Relaxed crystal structures

Bi2InTe4 (R-3m), relaxed in optB86b-vdW:
{"group": "R-3m", "cell": {"a": 4.408, "c": 41.451}, "sites": [["Bi", "6c", 0, 0, 0.4265], ["In", "3a", 0, 0, 0], ["Te", "6c", 0, 0, 0.1353], ["Te", "6c", 0, 0, 0.2899]]}

KZr2Te4 (R-3m), relaxed in optB86b-vdW:
{"group": "R-3m", "cell": {"a": 4.029, "c": 45.319}, "sites": [["K", "3a", 0, 0, 0], ["Zr", "6c", 0, 0, 0.428], ["Te", "6c", 0, 0, 0.133], ["Te", "6c", 0, 0, 0.2785]]}
